Relaxed structures from a DFT study of interstitial O at the coincidence interface of Si-terminated NiSi2(111) with Si-terminated 3C-SiC(111)

They can include metastable forms and reference structures, such as a clean host or a free molecule. Learned potentials proposed many of the starting structures, and made any amorphous part.

A periodic cell (Ni32OSi64), relaxed in r2SCAN:
97
Lattice="10.7722 0 0 0 10.7722 0 0 0 10.7722" pbc="T T T"
Ni 0.017 0.013 0.023
Ni 5.381 0.014 0.013
Ni 2.71 2.709 0.013
Ni 0.027 5.4 0.031
Ni 2.71 8.089 0.013
Ni 8.113 2.763 0.076
Ni 8.112 8.034 0.075
Si 1.331 1.379 1.335
Si 4.032 1.359 1.342
Si 6.731 1.374 1.334
Si 4.045 4.071 1.339
Si 4.046 6.729 1.339
Si 1.332 9.421 1.337
Si 4.032 9.441 1.342
Si 6.731 9.426 1.333
Si 9.442 1.366 1.375
Si 1.36 4.047 1.365
Si 6.744 4.089 1.375
Si 9.448 4.079 1.399
Si 6.742 6.71 1.375
Si 9.448 6.72 1.398
Si 1.36 6.753 1.365
Si 9.441 9.433 1.374
Ni 2.622 0.015 2.629
Ni 8.067 0.013 2.683
Ni 0.009 2.711 2.716
Ni 5.385 2.733 2.673
Ni 2.697 5.401 2.702
Ni 0.009 8.09 2.716
Ni 5.384 8.069 2.672
Ni 8.091 5.401 2.752
Si 3.921 1.416 3.926
Si 3.921 9.386 3.927
Si 1.337 1.36 4.038
Si 6.691 1.356 3.99
Si 4.04 4.062 4.045
Si 4.04 6.739 4.045
Si 1.336 9.441 4.038
Si 6.69 9.444 3.99
Si 9.415 1.352 4.053
Si 6.737 4.048 4.054
Si 9.425 4.035 4.075
Si 1.335 4.072 4.051
Si 1.335 6.729 4.051
Si 6.736 6.755 4.054
Si 9.425 6.766 4.076
Si 9.416 9.449 4.053
Ni 5.139 0.015 5.144
Ni 0.008 0.015 5.387
Ni 2.667 2.732 5.39
Ni 8.076 2.678 5.424
Ni 5.389 5.401 5.395
Ni 10.756 5.401 5.404
Ni 2.667 8.069 5.389
Ni 8.076 8.123 5.424
Si 6.457 1.509 6.461
Si 6.457 9.291 6.463
Si 1.328 1.375 6.736
Si 3.984 1.356 6.696
Si 4.049 4.047 6.742
Si 1.37 4.089 6.748
Si 1.37 6.711 6.747
Si 4.048 6.754 6.742
Si 1.327 9.425 6.736
Si 3.985 9.443 6.694
Si 9.492 1.388 6.808
Si 9.441 4.042 6.759
Si 6.751 4.08 6.757
Si 6.751 6.721 6.756
Si 9.441 6.758 6.759
Si 9.492 9.411 6.807
O 6.975 0.014 6.983
Ni 2.677 0.013 8.07
Ni 5.419 2.677 8.08
Ni 0.071 2.763 8.117
Ni 2.747 5.401 8.095
Ni 8.098 5.4 8.103
Ni 0.07 8.035 8.116
Ni 5.418 8.123 8.081
Ni 8.317 0.012 8.323
Si 1.369 1.364 9.447
Si 4.048 1.35 9.419
Si 4.069 4.035 9.429
Si 6.755 4.041 9.445
Si 4.07 6.766 9.428
Si 6.754 6.758 9.446
Si 1.368 9.434 9.446
Si 4.048 9.449 9.421
Si 6.803 1.388 9.499
Si 9.499 1.443 9.503
Si 1.394 4.079 9.451
Si 9.453 4.069 9.458
Si 1.393 6.72 9.452
Si 9.453 6.729 9.457
Si 6.802 9.41 9.498
Si 9.499 9.356 9.505
Ni 5.4 5.4 10.759

A periodic cell (C52Ni36OSi124), relaxed in r2SCAN with the first 53 atoms held:
213
Lattice="11.424 0 0 -5.712 9.8935 0 0 0 22.908" pbc="T T T"
Ni 3.898 2.085 0.01
Ni 7.672 2.325 0.01
Ni 5.577 5.473 0.01
Ni 0.246 2.235 0.47
Ni -3.891 8.561 0.47
Ni 3.656 8.981 0.47
Ni -1.801 5.4 0.63
Ni 1.938 5.625 0.63
Ni -0.126 8.751 0.63
Si 2.005 0.93 0.915
Si 9.618 1.262 0.915
Si 5.524 7.69 0.915
Si 5.745 1.11 0.989
Si 3.809 4.361 0.989
Si 7.593 4.412 0.989
Si 0.129 4.414 1.189
Si -1.945 7.572 1.189
Si 1.827 7.79 1.189
Si -5.708 9.89 19.834
Si 3.042 0.821 20.099
Si 6.178 1.5 20.095
Si 9.194 2.215 20.099
Si 0.776 2.957 20.073
Si 3.931 3.791 20.095
Si 7.038 4.592 20.095
Si -1.379 5.365 20.126
Si 1.758 6.009 20.126
Si 4.911 6.846 20.099
Si -3.531 7.741 20.073
Si -0.368 8.403 20.126
Si 2.766 9.079 20.073
C 9.785 0.465 20.57
C 1.231 1.185 20.57
C 6.131 8.233 20.57
C 4.431 2.074 20.747
C 7.415 2.792 20.747
C -1.005 3.548 20.674
C 2.133 4.172 20.678
C 5.301 5.017 20.747
C -3.157 5.958 20.678
C 0.004 6.592 20.711
C 3.144 7.24 20.674
C -2.128 8.987 20.674
C 1.035 9.646 20.678
Si -5.708 9.89 22.236
Si 5.716 3.294 22.285
Si -1.512 3.404 22.504
Si 1.989 3.573 22.499
Si -3.604 6.383 22.499
Si 3.522 6.873 22.504
Si -1.999 9.499 22.504
Si 1.626 9.821 22.499
Si 0.004 6.592 22.613
Si 3.785 2.148 2.436
Si 7.583 2.204 2.42
Si 5.645 5.467 2.414
Si -0.01 2.167 2.688
Si -3.883 8.714 2.682
Si 3.726 8.797 2.683
Si -1.921 5.445 2.811
Si 1.863 5.516 2.819
Si -0.086 8.746 2.819
Ni 5.683 1.112 3.347
Ni 9.415 1.131 3.348
Ni 3.794 4.336 3.345
Ni 7.507 4.365 3.319
Ni 5.6 7.586 3.338
Ni 1.931 1.039 3.366
Ni -0.013 4.354 3.534
Ni -1.994 7.64 3.54
Ni 1.851 7.707 3.56
Si 1.894 3.226 4.147
Si 5.662 3.263 4.109
Si 9.453 3.279 4.136
Si 5.633 9.845 4.058
Si 7.548 0.005 4.229
Si 7.505 6.544 4.156
Si 3.733 6.557 4.209
Si -1.934 9.847 4.201
Si -0.054 6.568 4.268
Si 1.823 1.011 5.717
Si 9.386 1.04 5.716
Si 5.614 1.059 5.695
Si 7.524 4.339 5.655
Si 3.735 4.368 5.685
Si 5.597 7.623 5.699
Si -0.055 4.325 5.81
Si -2.009 7.628 5.823
Si 1.824 7.696 5.851
Ni 5.568 9.817 6.325
Ni 1.863 3.235 6.444
Ni 5.632 3.255 6.41
Ni 9.438 3.254 6.418
Ni 7.525 6.51 6.462
Ni 3.682 6.576 6.549
Ni -1.975 9.788 6.537
Ni -0.069 6.554 6.557
Ni 1.731 9.851 6.596
Si 5.599 5.437 7.145
Si -0.071 2.068 7.231
Si 3.751 2.12 7.15
Si 7.539 2.187 7.176
Si -1.994 5.433 7.258
Si 1.811 5.405 7.297
Si -4.013 8.752 7.265
Si -0.118 8.696 7.468
Si 3.716 8.826 7.464
Si 9.479 3.243 8.74
Si 1.889 3.167 8.772
Si 5.595 3.261 8.76
Si 7.402 6.517 8.807
Si -0.123 6.504 8.89
Si 3.573 6.638 8.906
Si -2.079 9.709 8.88
Si 1.672 9.879 8.961
Ni 5.464 5.435 9.342
Ni 3.796 2.056 9.364
Ni 7.513 2.247 9.381
Ni -0.021 2.117 9.5
Ni -2.117 5.458 9.473
Ni -4.099 8.687 9.53
Ni 1.787 5.361 9.583
Ni -0.259 8.637 9.91
Ni 3.446 8.872 9.931
Si 3.734 4.213 10.245
Si 7.337 4.402 10.217
Si 2.045 0.997 10.291
Si 5.662 1.121 10.284
Si 5.384 7.46 10.323
Si 5.553 9.865 10.34
Si 9.33 1.388 10.368
Si -2.304 7.59 10.36
Si 1.676 7.512 10.485
Si 0.282 4.028 10.564
O -1.103 4.907 11.093
Si -0.388 8.4 12.414
Si 2.732 9.077 12.509
Si 3.007 0.83 12.566
Si 6.136 1.494 12.57
Si 9.256 2.197 12.639
Si 3.962 3.878 12.585
Si 7.099 4.545 12.574
Si 1.792 6.18 12.558
Si 4.962 6.897 12.601
Si -3.36 7.629 12.565
Si 0.031 0.018 12.664
Si 0.872 3.135 12.676
Si -1.28 5.278 12.711
C -2.128 8.96 13.146
C 0.945 9.614 13.129
C 1.298 1.345 13.237
C 4.374 2.073 13.155
C 7.484 2.752 13.174
C 2.222 4.392 13.218
C 5.345 5.095 13.168
C -3.018 5.826 13.196
C 0.006 6.609 13.162
C 3.183 7.345 13.201
C 6.288 8.141 13.209
C 9.696 0.452 13.264
C -0.899 3.521 13.295
Si -2.144 8.918 15.047
Si 0.921 9.624 15.048
Si 9.683 0.477 15.12
Si 1.325 1.308 15.111
Si 4.398 2.051 15.07
Si 7.485 2.773 15.087
Si -0.879 3.538 15.145
Si 2.217 4.354 15.107
Si 5.315 5.086 15.082
Si -3.042 5.841 15.1
Si 0.025 6.615 15.072
Si 3.133 7.346 15.081
Si 6.231 8.127 15.088
C 4.876 0.272 15.67
C 7.925 0.996 15.698
C -0.444 1.777 15.701
C 2.646 2.571 15.7
C 5.731 3.302 15.687
C 8.791 4.058 15.716
C 0.443 4.837 15.705
C 3.556 5.587 15.709
C 6.638 6.349 15.7
C -1.725 7.132 15.682
C 1.359 7.854 15.68
C 4.445 8.596 15.673
C -3.892 9.421 15.658
Si 4.433 8.591 17.541
Si -3.908 9.418 17.533
Si 4.857 0.266 17.579
Si 7.92 0.987 17.589
Si -0.456 1.775 17.558
Si 2.632 2.558 17.592
Si 5.725 3.299 17.592
Si 8.788 4.056 17.606
Si 0.431 4.828 17.602
Si 3.544 5.581 17.602
Si 6.633 6.355 17.593
Si -1.73 7.133 17.59
Si 1.351 7.848 17.588
C -5.689 9.889 18.017
C 3.101 0.801 18.185
C 6.163 1.519 18.202
C 9.204 2.267 18.195
C 0.84 3.04 18.18
C 3.967 3.812 18.206
C 7.045 4.567 18.207
C -1.331 5.349 18.217
C 1.771 6.064 18.218
C 4.882 6.827 18.196
C -3.479 7.663 18.175
C -0.396 8.387 18.211
C 2.688 9.091 18.174

A periodic cell (C52Ni36OSi124), relaxed in r2SCAN with the first 53 atoms held:
213
Lattice="11.424 0 0 -5.712 9.8935 0 0 0 22.908" pbc="T T T"
Ni 3.898 2.085 0.01
Ni 7.672 2.325 0.01
Ni 5.577 5.473 0.01
Ni 0.246 2.235 0.47
Ni -3.891 8.561 0.47
Ni 3.656 8.981 0.47
Ni -1.801 5.4 0.63
Ni 1.938 5.625 0.63
Ni -0.126 8.751 0.63
Si 2.005 0.93 0.915
Si 9.618 1.262 0.915
Si 5.524 7.69 0.915
Si 5.745 1.11 0.989
Si 3.809 4.361 0.989
Si 7.593 4.412 0.989
Si 0.129 4.414 1.189
Si -1.945 7.572 1.189
Si 1.827 7.79 1.189
Si -5.708 9.89 19.834
Si 3.042 0.821 20.099
Si 6.178 1.5 20.095
Si 9.194 2.215 20.099
Si 0.776 2.957 20.073
Si 3.931 3.791 20.095
Si 7.038 4.592 20.095
Si -1.379 5.365 20.126
Si 1.758 6.009 20.126
Si 4.911 6.846 20.099
Si -3.531 7.741 20.073
Si -0.368 8.403 20.126
Si 2.766 9.079 20.073
C 9.785 0.465 20.57
C 1.231 1.185 20.57
C 6.131 8.233 20.57
C 4.431 2.074 20.747
C 7.415 2.792 20.747
C -1.005 3.548 20.674
C 2.133 4.172 20.678
C 5.301 5.017 20.747
C -3.157 5.958 20.678
C 0.004 6.592 20.711
C 3.144 7.24 20.674
C -2.128 8.987 20.674
C 1.035 9.646 20.678
Si -5.708 9.89 22.236
Si 5.716 3.294 22.285
Si -1.512 3.404 22.504
Si 1.989 3.573 22.499
Si -3.604 6.383 22.499
Si 3.522 6.873 22.504
Si -1.999 9.499 22.504
Si 1.626 9.821 22.499
Si 0.004 6.592 22.613
Si 3.844 2.164 2.42
Si 7.641 2.219 2.426
Si 5.699 5.483 2.416
Si 0.063 2.196 2.692
Si -3.807 8.743 2.69
Si 3.798 8.818 2.692
Si -1.849 5.468 2.82
Si 1.931 5.528 2.817
Si -0.021 8.762 2.82
Ni 5.748 1.131 3.334
Ni 3.866 4.335 3.327
Ni 7.581 4.386 3.325
Ni 2.017 1.088 3.373
Ni 9.492 1.167 3.38
Ni 5.685 7.599 3.37
Ni 0.059 4.38 3.554
Ni -1.913 7.66 3.567
Ni 1.912 7.72 3.563
Si -5.691 9.875 4.039
Si 5.74 3.28 4.107
Si 7.625 0.032 4.204
Si -1.894 3.319 4.181
Si 1.969 3.272 4.189
Si 3.807 6.556 4.179
Si 7.601 6.553 4.205
Si -1.856 9.873 4.2
Si 0.018 6.585 4.321
Si 1.962 1.093 5.726
Si 5.718 1.087 5.676
Si 9.537 1.099 5.733
Si 3.869 4.381 5.664
Si 7.653 4.376 5.666
Si 5.738 7.646 5.728
Si 0.067 4.386 5.838
Si -1.902 7.667 5.857
Si 1.926 7.708 5.851
Ni -5.676 9.865 6.292
Ni 5.767 3.274 6.405
Ni -1.845 3.33 6.5
Ni 1.988 3.352 6.521
Ni 3.796 6.563 6.495
Ni -1.865 9.844 6.532
Ni 7.571 -0.001 6.552
Ni -3.746 6.515 6.554
Ni 0.025 6.586 6.662
Si 0.094 2.104 7.232
Si 3.867 2.173 7.154
Si 7.658 2.219 7.156
Si 5.712 5.462 7.154
Si 3.885 8.819 7.247
Si -3.872 8.779 7.327
Si -1.847 5.476 7.444
Si 1.931 5.507 7.432
Si -0.006 8.762 7.434
Si 5.753 3.277 8.749
Si -1.712 3.312 8.806
Si 3.8 6.616 8.835
Si 2.045 3.337 8.875
Si 7.668 6.468 8.904
Si -1.923 9.781 8.869
Si 1.83 9.878 8.891
Si 0.034 6.571 9.024
Ni 3.925 2.137 9.355
Ni 7.677 2.271 9.367
Ni 5.678 5.43 9.357
Ni 0.242 2.111 9.491
Ni 3.787 8.822 9.52
Ni -3.833 8.614 9.646
Si 9.621 1.148 9.837
Ni 1.974 5.607 9.846
Ni -0.112 8.74 9.847
Ni -1.745 5.34 9.889
Si 2.229 1.019 10.308
Si 5.792 1.177 10.271
Si 3.903 4.277 10.28
Si 7.526 4.407 10.274
Si 5.545 7.437 10.318
Si -5.617 9.814 10.341
Si 0.24 4.199 10.454
Si -2.015 7.542 10.473
Si 1.939 7.885 10.468
O 8.975 1.888 11.162
Si -1.361 5.31 12.422
Si 1.795 6.069 12.438
Si -0.442 8.404 12.435
Si 2.99 0.832 12.588
Si 6.118 1.5 12.601
Si 0.779 3.137 12.594
Si 3.95 3.854 12.594
Si 7.072 4.543 12.604
Si 4.938 6.891 12.594
Si -3.401 7.651 12.579
Si 2.604 9.015 12.594
Si -0.006 0.011 12.663
Si 9.163 2.195 12.751
C 0.002 6.591 13.046
C 9.635 0.422 13.238
C 1.251 1.349 13.211
C 4.359 2.061 13.172
C 7.432 2.761 13.246
C -0.987 3.538 13.197
C 2.181 4.329 13.183
C 5.317 5.09 13.178
C -3.062 5.847 13.176
C 3.14 7.289 13.183
C 6.244 8.143 13.218
C -2.169 8.968 13.175
C 0.87 9.618 13.181
Si 0 6.595 15
Si 9.648 0.455 15.112
Si 1.289 1.311 15.091
Si 4.373 2.044 15.087
Si 7.441 2.779 15.129
Si -0.925 3.562 15.081
Si 2.182 4.326 15.079
Si 5.291 5.083 15.09
Si -3.061 5.844 15.076
Si 3.097 7.316 15.068
Si 6.199 8.121 15.095
Si -2.175 8.918 15.061
Si 0.873 9.62 15.08
C 4.841 0.269 15.695
C 7.895 0.988 15.707
C -0.484 1.785 15.663
C 2.617 2.559 15.696
C 5.696 3.302 15.711
C 8.765 4.066 15.71
C 0.412 4.828 15.666
C 3.522 5.565 15.699
C 6.617 6.346 15.699
C -1.739 7.125 15.658
C 1.327 7.836 15.66
C 4.41 8.578 15.666
C -3.926 9.422 15.656
Si -0.479 1.779 17.536
Si 4.412 8.584 17.538
Si -3.93 9.418 17.531
Si 4.837 0.264 17.593
Si 7.905 0.982 17.596
Si 2.611 2.554 17.59
Si 5.705 3.299 17.606
Si 8.776 4.059 17.601
Si 0.411 4.824 17.581
Si 3.523 5.571 17.596
Si 6.62 6.353 17.59
Si -1.738 7.126 17.576
Si 1.331 7.835 17.578
C -5.711 9.891 18.008
C 3.083 0.799 18.189
C 6.149 1.517 18.207
C 9.19 2.268 18.191
C 0.822 3.038 18.17
C 3.948 3.808 18.209
C 7.033 4.566 18.208
C -1.341 5.347 18.212
C 1.754 6.056 18.21
C 4.866 6.821 18.191
C -3.489 7.661 18.168
C -0.409 8.382 18.208
C 2.67 9.082 18.171

A periodic cell (C52Ni36OSi124), relaxed in r2SCAN with the first 53 atoms held:
213
Lattice="11.424 0 0 -5.712 9.8935 0 0 0 22.908" pbc="T T T"
Ni 3.898 2.085 0.01
Ni 7.672 2.325 0.01
Ni 5.577 5.473 0.01
Ni 0.246 2.235 0.47
Ni -3.891 8.561 0.47
Ni 3.656 8.981 0.47
Ni -1.801 5.4 0.63
Ni 1.938 5.625 0.63
Ni -0.126 8.751 0.63
Si 2.005 0.93 0.915
Si 9.618 1.262 0.915
Si 5.524 7.69 0.915
Si 5.745 1.11 0.989
Si 3.809 4.361 0.989
Si 7.593 4.412 0.989
Si 0.129 4.414 1.189
Si -1.945 7.572 1.189
Si 1.827 7.79 1.189
Si -5.708 9.89 19.834
Si 3.042 0.821 20.099
Si 6.178 1.5 20.095
Si 9.194 2.215 20.099
Si 0.776 2.957 20.073
Si 3.931 3.791 20.095
Si 7.038 4.592 20.095
Si -1.379 5.365 20.126
Si 1.758 6.009 20.126
Si 4.911 6.846 20.099
Si -3.531 7.741 20.073
Si -0.368 8.403 20.126
Si 2.766 9.079 20.073
C 9.785 0.465 20.57
C 1.231 1.185 20.57
C 6.131 8.233 20.57
C 4.431 2.074 20.747
C 7.415 2.792 20.747
C -1.005 3.548 20.674
C 2.133 4.172 20.678
C 5.301 5.017 20.747
C -3.157 5.958 20.678
C 0.004 6.592 20.711
C 3.144 7.24 20.674
C -2.128 8.987 20.674
C 1.035 9.646 20.678
Si -5.708 9.89 22.236
Si 5.716 3.294 22.285
Si -1.512 3.404 22.504
Si 1.989 3.573 22.499
Si -3.604 6.383 22.499
Si 3.522 6.873 22.504
Si -1.999 9.499 22.504
Si 1.626 9.821 22.499
Si 0.004 6.592 22.613
Si 3.832 2.172 2.423
Si 7.635 2.216 2.419
Si 5.689 5.484 2.423
Si 0.049 2.197 2.691
Si -3.815 8.749 2.691
Si 3.79 8.822 2.689
Si -1.859 5.467 2.818
Si 1.913 5.533 2.818
Si -0.024 8.771 2.819
Ni 5.74 1.14 3.331
Ni 3.844 4.348 3.336
Ni 7.574 4.375 3.319
Ni 2.002 1.095 3.372
Ni 9.479 1.165 3.374
Ni 5.673 7.607 3.365
Ni 0.042 4.379 3.562
Ni -1.915 7.663 3.551
Ni 1.906 7.726 3.561
Si -5.706 9.884 4.046
Si 5.721 3.29 4.095
Si 7.613 0.036 4.205
Si -1.902 3.31 4.188
Si 1.952 3.277 4.202
Si 3.794 6.57 4.194
Si 7.592 6.551 4.167
Si -1.867 9.88 4.187
Si 0.015 6.587 4.312
Si 1.937 1.11 5.726
Si 5.709 1.109 5.67
Si 9.51 1.1 5.732
Si 3.831 4.405 5.676
Si 7.635 4.357 5.654
Si 5.712 7.662 5.718
Si 0.037 4.375 5.849
Si -1.901 7.669 5.836
Si 1.913 7.726 5.849
Ni -5.7 9.882 6.304
Ni 5.726 3.297 6.391
Ni 7.548 0.005 6.549
Ni -1.867 3.305 6.514
Ni 1.956 3.349 6.548
Ni 7.66 6.509 6.479
Ni 3.78 6.6 6.527
Ni -1.873 9.857 6.506
Ni 0.019 6.588 6.646
Si 5.699 5.474 7.147
Si 3.853 2.185 7.153
Si 7.624 2.226 7.165
Si -3.873 8.785 7.221
Si 0.057 2.106 7.306
Si 3.861 8.872 7.312
Si -1.864 5.45 7.393
Si 1.929 5.507 7.423
Si -0.013 8.779 7.424
Si 5.729 3.314 8.743
Si -1.78 3.269 8.849
Si 7.621 6.452 8.78
Si -1.938 9.843 8.828
Si 7.522 0.06 8.9
Si 2.003 3.35 8.904
Si 3.758 6.689 8.857
Si 0.078 6.563 8.979
Ni 3.897 2.171 9.359
Ni 7.628 2.295 9.373
Ni 5.664 5.474 9.361
Ni -3.915 8.67 9.439
Ni 0.17 2.174 9.608
Ni 3.708 8.946 9.618
Ni -1.755 5.366 9.813
Ni 1.98 5.63 9.856
Ni -0.146 8.758 9.858
Si -1.972 7.553 10.17
Si 2.187 1.032 10.296
Si 5.772 1.213 10.276
Si 9.446 1.365 10.318
Si 3.896 4.306 10.277
Si 7.528 4.41 10.275
Si 5.452 7.504 10.302
Si 5.712 9.883 10.317
Si 0.218 4.283 10.445
Si 1.891 7.893 10.463
O -3.276 7.725 11.19
Si -1.352 5.317 12.443
Si 1.795 6.077 12.434
Si -0.424 8.413 12.453
Si 2.982 0.814 12.582
Si 6.113 1.497 12.587
Si 9.213 2.174 12.581
Si 0.793 3.135 12.576
Si 3.955 3.854 12.587
Si 7.081 4.558 12.595
Si 4.935 6.897 12.599
Si 2.611 9.013 12.579
Si 0.005 -0.001 12.658
Si -3.458 7.652 12.808
C 0.003 6.598 13.052
C 9.638 0.415 13.212
C 1.254 1.346 13.213
C 4.355 2.056 13.167
C 7.461 2.748 13.169
C -0.971 3.54 13.17
C 2.186 4.331 13.174
C 5.322 5.093 13.173
C -3.053 5.847 13.222
C 3.138 7.29 13.184
C -2.156 8.949 13.22
C 0.879 9.623 13.18
C 6.217 8.144 13.28
Si 0.003 6.595 15.008
Si 9.646 0.466 15.092
Si 1.294 1.311 15.091
Si 4.378 2.046 15.081
Si 7.467 2.767 15.082
Si -0.921 3.553 15.061
Si 2.186 4.325 15.073
Si 5.296 5.083 15.086
Si -3.049 5.828 15.11
Si 3.096 7.318 15.069
Si 6.177 8.128 15.139
Si -2.153 8.924 15.096
Si 0.881 9.623 15.079
C 4.854 0.278 15.707
C 7.901 0.991 15.696
C -0.481 1.784 15.654
C 2.623 2.56 15.695
C 5.714 3.299 15.686
C 8.774 4.051 15.705
C 0.415 4.824 15.659
C 3.525 5.565 15.695
C 6.619 6.344 15.712
C -1.732 7.122 15.678
C 1.328 7.838 15.663
C 4.397 8.588 15.676
C -3.921 9.423 15.668
Si -0.477 1.779 17.531
Si 4.405 8.589 17.544
Si -3.926 9.421 17.54
Si 4.843 0.268 17.6
Si 7.908 0.984 17.59
Si 2.616 2.555 17.588
Si 5.715 3.297 17.593
Si 8.78 4.05 17.599
Si 0.413 4.821 17.577
Si 3.525 5.571 17.593
Si 6.62 6.351 17.599
Si -1.734 7.125 17.588
Si 1.332 7.836 17.58
C 0.002 -0.001 18.009
C 3.087 0.801 18.191
C 6.155 1.52 18.206
C 9.194 2.265 18.19
C 0.825 3.038 18.167
C 3.955 3.808 18.203
C 7.038 4.563 18.206
C -1.34 5.343 18.212
C 1.755 6.055 18.208
C 4.865 6.823 18.192
C -3.488 7.661 18.172
C -0.406 8.384 18.212
C 2.667 9.085 18.173

A periodic cell (C52Ni36OSi124), relaxed in r2SCAN with the first 53 atoms held:
213
Lattice="11.424 0 0 -5.712 9.8935 0 0 0 22.908" pbc="T T T"
Ni 3.898 2.085 0.01
Ni 7.672 2.325 0.01
Ni 5.577 5.473 0.01
Ni 0.246 2.235 0.47
Ni -3.891 8.561 0.47
Ni 3.656 8.981 0.47
Ni -1.801 5.4 0.63
Ni 1.938 5.625 0.63
Ni -0.126 8.751 0.63
Si 2.005 0.93 0.915
Si 9.618 1.262 0.915
Si 5.524 7.69 0.915
Si 5.745 1.11 0.989
Si 3.809 4.361 0.989
Si 7.593 4.412 0.989
Si 0.129 4.414 1.189
Si -1.945 7.572 1.189
Si 1.827 7.79 1.189
Si -5.708 9.89 19.834
Si 3.042 0.821 20.099
Si 6.178 1.5 20.095
Si 9.194 2.215 20.099
Si 0.776 2.957 20.073
Si 3.931 3.791 20.095
Si 7.038 4.592 20.095
Si -1.379 5.365 20.126
Si 1.758 6.009 20.126
Si 4.911 6.846 20.099
Si -3.531 7.741 20.073
Si -0.368 8.403 20.126
Si 2.766 9.079 20.073
C 9.785 0.465 20.57
C 1.231 1.185 20.57
C 6.131 8.233 20.57
C 4.431 2.074 20.747
C 7.415 2.792 20.747
C -1.005 3.548 20.674
C 2.133 4.172 20.678
C 5.301 5.017 20.747
C -3.157 5.958 20.678
C 0.004 6.592 20.711
C 3.144 7.24 20.674
C -2.128 8.987 20.674
C 1.035 9.646 20.678
Si -5.708 9.89 22.236
Si 5.716 3.294 22.285
Si -1.512 3.404 22.504
Si 1.989 3.573 22.499
Si -3.604 6.383 22.499
Si 3.522 6.873 22.504
Si -1.999 9.499 22.504
Si 1.626 9.821 22.499
Si 0.004 6.592 22.613
Si 3.784 2.217 2.432
Si 7.573 2.268 2.423
Si 5.631 5.547 2.415
Si -0.024 2.259 2.695
Si -3.901 8.814 2.682
Si 3.699 8.896 2.685
Si -1.944 5.528 2.814
Si 1.839 5.596 2.822
Si -0.104 8.828 2.814
Ni 5.678 1.195 3.344
Ni 3.784 4.423 3.323
Ni 7.49 4.449 3.323
Ni 5.564 7.696 3.343
Ni 1.925 1.155 3.372
Ni 9.402 1.226 3.362
Ni -2.015 7.725 3.538
Ni -0.044 4.45 3.551
Ni 1.828 7.792 3.559
Si 11.342 0.072 4.062
Si 5.637 3.351 4.103
Si 7.466 6.647 4.131
Si 3.762 0.052 4.186
Si 7.537 0.097 4.224
Si 1.881 3.352 4.167
Si 9.429 3.377 4.161
Si 3.71 6.646 4.209
Si -0.077 6.666 4.292
Si 1.807 1.218 5.732
Si 5.593 1.205 5.686
Si 9.364 1.207 5.734
Si 3.725 4.517 5.663
Si 7.486 4.496 5.656
Si 5.534 7.814 5.704
Si -0.096 4.476 5.837
Si -2.059 7.785 5.815
Si 1.778 7.822 5.852
Ni 11.285 0.138 6.329
Ni 5.603 3.4 6.401
Ni 7.431 6.702 6.425
Ni 3.712 0.063 6.509
Ni 9.397 3.418 6.457
Ni 1.854 3.469 6.468
Ni 7.421 0.089 6.577
Ni -0.119 6.694 6.613
Ni 3.635 6.715 6.559
Si 3.709 2.287 7.157
Si 7.492 2.319 7.163
Si -2.099 5.617 7.185
Si 5.553 5.582 7.153
Si -0.084 2.29 7.309
Si -4.04 8.934 7.266
Si 1.764 5.615 7.433
Si -0.157 8.875 7.442
Si 3.733 8.982 7.375
Si 3.629 0.046 8.843
Si 5.544 3.426 8.754
Si 1.831 3.473 8.805
Si 9.332 3.509 8.801
Si 7.295 6.775 8.784
Si 7.362 0.142 8.935
Si -0.219 6.734 8.943
Si 3.537 6.803 8.908
Ni 3.716 2.261 9.366
Ni 7.439 2.377 9.365
Ni 5.423 5.596 9.367
Ni -2.251 5.718 9.394
Ni -0.162 2.587 9.54
Ni -4.074 8.975 9.552
Ni 3.544 9.033 9.713
Ni 1.719 5.679 9.878
Ni -0.304 8.837 9.887
Si 7.325 4.543 10.208
Si 11.247 0.161 10.305
Si 5.602 1.288 10.29
Si 9.302 1.532 10.314
Si 3.688 4.393 10.293
Si -0.414 4.751 10.322
Si 5.379 7.641 10.316
Si -2.342 7.758 10.371
Si 1.71 7.929 10.456
Si 2.192 1.181 10.557
O 1.148 2.461 11.13
Si 1.8 6.02 12.428
Si -0.381 8.385 12.44
Si -1.194 5.22 12.539
Si 6.137 1.485 12.591
Si 9.249 2.143 12.605
Si 3.97 3.829 12.592
Si 7.117 4.525 12.563
Si 4.963 6.867 12.573
Si -3.343 7.596 12.588
Si 2.649 9 12.551
Si 3.07 0.743 12.689
Si 0.937 2.91 12.728
Si -5.681 9.87 12.666
C 0.058 6.576 13.096
C 3.158 7.256 13.146
C 9.668 0.385 13.232
C 4.399 2.042 13.211
C 7.498 2.732 13.167
C -0.84 3.435 13.187
C 2.197 4.265 13.194
C 5.354 5.065 13.157
C -2.964 5.78 13.151
C 6.293 8.096 13.199
C -2.098 8.888 13.214
C 0.917 9.609 13.168
C 1.335 1.201 13.371
Si 0.044 6.574 15.028
Si 3.125 7.292 15.045
Si 9.677 0.434 15.101
Si 4.412 2.024 15.108
Si 7.497 2.747 15.08
Si -0.863 3.498 15.083
Si 2.213 4.292 15.093
Si 5.327 5.055 15.073
Si -3.006 5.801 15.066
Si 6.238 8.084 15.088
Si -2.127 8.864 15.095
Si 0.912 9.603 15.072
Si 1.341 1.223 15.189
C 4.877 0.242 15.702
C 7.927 0.97 15.698
C -0.447 1.738 15.692
C 2.654 2.527 15.727
C 5.746 3.279 15.696
C 8.817 4.023 15.686
C 0.448 4.796 15.677
C 3.554 5.54 15.687
C 6.66 6.309 15.683
C -1.699 7.082 15.68
C 1.364 7.821 15.665
C 4.441 8.549 15.65
C -3.88 9.35 15.704
Si 4.432 8.565 17.528
Si 4.86 0.246 17.598
Si 7.924 0.969 17.589
Si -0.461 1.755 17.552
Si 2.637 2.537 17.606
Si 5.735 3.284 17.596
Si 8.803 4.035 17.591
Si 0.433 4.804 17.586
Si 3.545 5.556 17.588
Si 6.644 6.33 17.584
Si -1.717 7.101 17.588
Si 1.355 7.823 17.579
Si -3.905 9.379 17.559
C -5.692 9.868 18.014
C 3.102 0.779 18.197
C 6.167 1.504 18.206
C 9.206 2.251 18.195
C 0.84 3.022 18.177
C 3.973 3.796 18.209
C 7.058 4.549 18.203
C -1.322 5.326 18.215
C 1.774 6.043 18.21
C 4.886 6.805 18.185
C -3.469 7.632 18.182
C -0.39 8.366 18.212
C 2.69 9.072 18.169
